Relaxed structures: Cmcm ZrGe2(001) on I4/mcm Ta2Si(101)

4 cells of ZrGe2(001) on 5 of Ta2Si(101), with [110] along [10-1]; the film is strained by +4.2% and +1.8% in the plane and −1.8% along its normal. The learned potential PET-MAD placed the film on the substrate, for up to three pairs of terminations. DFT then relaxed up to 6 Å on each side of the interface, with the rest of the substrate held and the rest of the film rigid, and the same atoms of each slab alone.

The interface (56 Ge, 30 Si, 60 Ta and 28 Zr atoms), relaxed in r2SCAN+rVV10:
174
Lattice="6.2922 4.8667 0 -12.5564 9.7333 0 0 0 38.4" pbc="T T F"
Si 0.521 0.438 7.482
Si -3.243 5.304 7.482
Si 1.785 5.304 7.482
Si -7.007 10.171 7.482
Si -1.979 10.171 7.482
Ta -5.816 4.57 7.562
Ta -0.788 4.57 7.562
Ta 4.24 4.57 7.562
Ta -9.581 9.437 7.562
Ta -4.553 9.437 7.562
Ta -3.135 2.671 8.121
Ta 1.893 2.671 8.121
Ta -6.899 7.538 8.121
Ta -1.871 7.538 8.121
Ta -5.635 12.405 8.121
Ta -0.689 2.1 9.264
Ta -4.453 6.966 9.264
Ta 0.575 6.966 9.264
Ta -8.217 11.833 9.264
Ta -3.189 11.833 9.264
Si -4.362 4.367 9.642
Si 0.666 4.367 9.642
Si -8.126 9.234 9.642
Si -3.098 9.234 9.642
Si -6.862 14.101 9.642
Ta -1.877 5.046 9.953
Ta 3.151 5.046 9.953
Ta -10.669 9.913 9.953
Ta -5.641 9.913 9.953
Ta -0.613 9.913 9.953
Ta -3.137 2.678 11.199
Ta 1.891 2.678 11.199
Ta -6.901 7.544 11.199
Ta -1.873 7.544 11.199
Ta -5.637 12.411 11.199
Si -0.616 3.393 11.552
Si -9.408 8.26 11.552
Si -4.38 8.26 11.552
Si 0.648 8.26 11.552
Si -8.144 13.127 11.552
Ta -0.561 0.783 11.922
Ta -4.325 5.65 11.922
Ta 0.703 5.65 11.922
Ta -8.089 10.517 11.922
Ta -3.061 10.517 11.922
Ta -1.869 5.049 13.171
Ta 3.156 5.043 13.155
Ta -10.672 9.907 13.168
Ta -5.641 9.88 13.175
Ta -0.606 9.926 13.224
Si -1.858 2.437 13.511
Si -5.619 7.282 13.539
Si -0.593 7.317 13.519
Si -4.368 12.14 13.493
Si -9.398 12.162 13.504
Ta 0.65 3.119 13.832
Ta -3.116 7.985 13.844
Ta 1.919 8.014 13.84
Ta -6.885 12.84 13.828
Ta -8.134 7.949 13.865
Ta -0.613 0.769 15.121
Ta 0.659 5.646 15.099
Ta -8.203 10.495 15.129
Ta -4.357 5.652 15.194
Ta -3.079 10.51 15.154
Si -1.865 6.334 15.421
Si 3.144 6.361 15.433
Si -5.682 11.187 15.421
Si 1.865 1.474 15.469
Si -6.87 6.332 15.576
Ta 3.204 3.74 15.748
Ta -10.649 8.596 15.698
Ta -1.767 3.72 15.797
Ta -5.586 8.571 15.814
Ta -0.517 8.586 15.829
Ta -3.098 7.949 17.037
Ta -8.245 7.907 17.148
Ta 1.939 8.002 17.138
Ta -6.923 12.798 17.09
Ta 0.666 3.039 17.159
Si 1.914 5.374 17.404
Si -6.926 10.099 17.424
Si 0.624 0.482 17.483
Si -2.908 5.363 17.499
Ta 4.468 6.059 17.586
Ta -0.459 6.282 17.573
Si -1.796 10.213 17.577
Ta -4.411 10.798 17.571
Ta -9.405 10.893 17.682
Ta -5.442 6.225 17.842
Ge -10.536 8.532 18.431
Ge 3.294 3.676 18.594
Ge -3.783 8.392 19.545
Ge -4.088 4.456 19.561
Ge -7.123 7.243 19.637
Zr -0.668 8.702 19.59
Ge -6.562 11.069 19.615
Ge -0.814 2.29 19.733
Zr 2.474 6.489 19.877
Ge -0.553 5.682 19.985
Zr -6.77 13.888 19.962
Zr -3.673 11.342 20.155
Zr -5.008 6.548 21.483
Ge -2.134 7.114 21.503
Ge -8.33 11.99 21.479
Ge 1.115 4.632 21.608
Ge 1.236 8.154 21.649
Ge -10.951 8.554 21.588
Zr -8.033 9.038 21.63
Ge -5.16 9.476 21.567
Ge -1.616 10.534 21.602
Zr 1.3 1.765 21.657
Zr -1.94 4.105 21.675
Ge 4.479 5.836 21.686
Ge -3.914 4.797 23.443
Ge -0.461 5.87 23.413
Ge -6.957 7.223 23.448
Ge -3.618 8.322 23.418
Ge -6.758 10.844 23.395
Ge -0.705 2.363 23.487
Ge 2.72 3.487 23.451
Zr 2.464 6.439 23.521
Zr -0.676 8.821 23.505
Ge -10.052 9.729 23.514
Zr -3.766 11.291 23.46
Zr -6.902 13.749 23.491
Zr 1.314 1.726 25.326
Zr -1.825 4.159 25.326
Ge 1.101 4.667 25.325
Ge 4.511 5.794 25.326
Zr -4.964 6.593 25.326
Ge -2.038 7.1 25.325
Ge 1.372 8.227 25.326
Zr -8.103 9.026 25.326
Ge -5.177 9.534 25.325
Ge -1.767 10.66 25.326
Ge -8.316 11.967 25.325
Ge -4.906 13.094 25.326
Zr 2.45 6.39 27.128
Zr -0.689 8.823 27.128
Zr -3.828 11.257 27.128
Zr -6.967 13.69 27.128
Ge -0.677 2.387 27.172
Ge 2.675 3.446 27.181
Ge -3.816 4.82 27.172
Ge -0.464 5.88 27.181
Ge -6.955 7.253 27.172
Ge -3.603 8.313 27.181
Ge -10.094 9.687 27.172
Ge -6.742 10.746 27.181
Ge 4.506 5.805 28.922
Ge 1.367 8.239 28.922
Ge -1.772 10.672 28.922
Ge -4.911 13.105 28.922
Zr 1.295 1.677 29.114
Zr -1.844 4.111 29.114
Ge 1.088 4.651 29.124
Zr -4.983 6.544 29.114
Ge -2.051 7.085 29.124
Zr -8.123 8.977 29.114
Ge -5.19 9.518 29.124
Ge -8.329 11.951 29.124
Zr 2.52 6.485 30.69
Zr -0.619 8.919 30.69
Zr -3.759 11.352 30.69
Zr -6.898 13.785 30.69
Ge 2.737 3.533 30.825
Ge -0.402 5.966 30.825
Ge -3.541 8.399 30.825
Ge -6.68 10.833 30.825
Ge -0.955 2.016 31.013
Ge -4.094 4.449 31.013
Ge -7.234 6.882 31.013
Ge -10.373 9.316 31.013

The strained slab of Cmcm ZrGe2(001) alone (56 Ge and 28 Zr atoms), relaxed in r2SCAN+rVV10:
84
Lattice="6.2922 4.8667 0 -12.5564 9.7333 0 0 0 25.6" pbc="T T F"
Ge -0.943 2.025 7.156
Ge -4.082 4.458 7.156
Ge -7.221 6.891 7.156
Ge -10.36 9.325 7.156
Ge 2.759 3.544 7.274
Ge -0.38 5.977 7.274
Ge -3.519 8.411 7.274
Ge -6.658 10.844 7.274
Zr 2.547 6.505 7.415
Zr -0.592 8.939 7.415
Zr -3.731 11.372 7.415
Zr -6.87 13.805 7.415
Zr 1.317 1.688 8.977
Zr -1.822 4.121 8.977
Ge 1.098 4.641 8.965
Zr -4.962 6.554 8.977
Ge -2.041 7.075 8.965
Zr -8.101 8.988 8.977
Ge -5.18 9.508 8.965
Ge -8.319 11.941 8.965
Ge 4.483 5.761 9.195
Ge 1.344 8.195 9.195
Ge -1.795 10.628 9.195
Ge -4.934 13.061 9.195
Ge -0.691 2.35 10.924
Ge 2.697 3.45 10.931
Ge -3.83 4.783 10.924
Ge -0.442 5.883 10.931
Ge -6.969 7.216 10.924
Ge -3.582 8.317 10.931
Ge -10.108 9.65 10.924
Ge -6.721 10.75 10.931
Zr 2.485 6.407 10.988
Zr -0.654 8.84 10.988
Zr -3.793 11.273 10.988
Zr -6.932 13.707 10.988
Zr 1.327 1.716 12.801
Zr -1.812 4.149 12.801
Ge 1.114 4.657 12.801
Ge 4.524 5.784 12.802
Zr -4.951 6.583 12.801
Ge -2.025 7.09 12.801
Ge 1.385 8.217 12.802
Zr -8.09 9.016 12.801
Ge -5.165 9.524 12.801
Ge -1.754 10.65 12.802
Ge -8.304 11.957 12.801
Ge -4.893 13.084 12.802
Ge -0.664 2.377 14.648
Ge -3.803 4.81 14.648
Zr 2.463 6.38 14.604
Ge -6.942 7.243 14.648
Zr -0.676 8.813 14.604
Ge -10.081 9.677 14.648
Zr -3.815 11.247 14.604
Zr -6.954 13.68 14.604
Ge 2.688 3.436 14.657
Ge -0.451 5.87 14.657
Ge -3.591 8.303 14.657
Ge -6.73 10.736 14.657
Ge 4.519 5.795 16.397
Ge 1.38 8.229 16.397
Ge -1.759 10.662 16.397
Ge -4.898 13.095 16.397
Zr 1.308 1.667 16.59
Zr -1.832 4.101 16.59
Ge 1.101 4.641 16.6
Zr -4.971 6.534 16.59
Ge -2.039 7.075 16.6
Zr -8.11 8.967 16.59
Ge -5.178 9.508 16.6
Ge -8.317 11.941 16.6
Zr 2.532 6.475 18.166
Zr -0.607 8.909 18.166
Zr -3.746 11.342 18.166
Zr -6.885 13.775 18.166
Ge 2.749 3.523 18.3
Ge -0.389 5.956 18.3
Ge -3.529 8.389 18.3
Ge -6.668 10.823 18.3
Ge -0.943 2.006 18.488
Ge -4.082 4.439 18.488
Ge -7.221 6.872 18.488
Ge -10.36 9.306 18.488
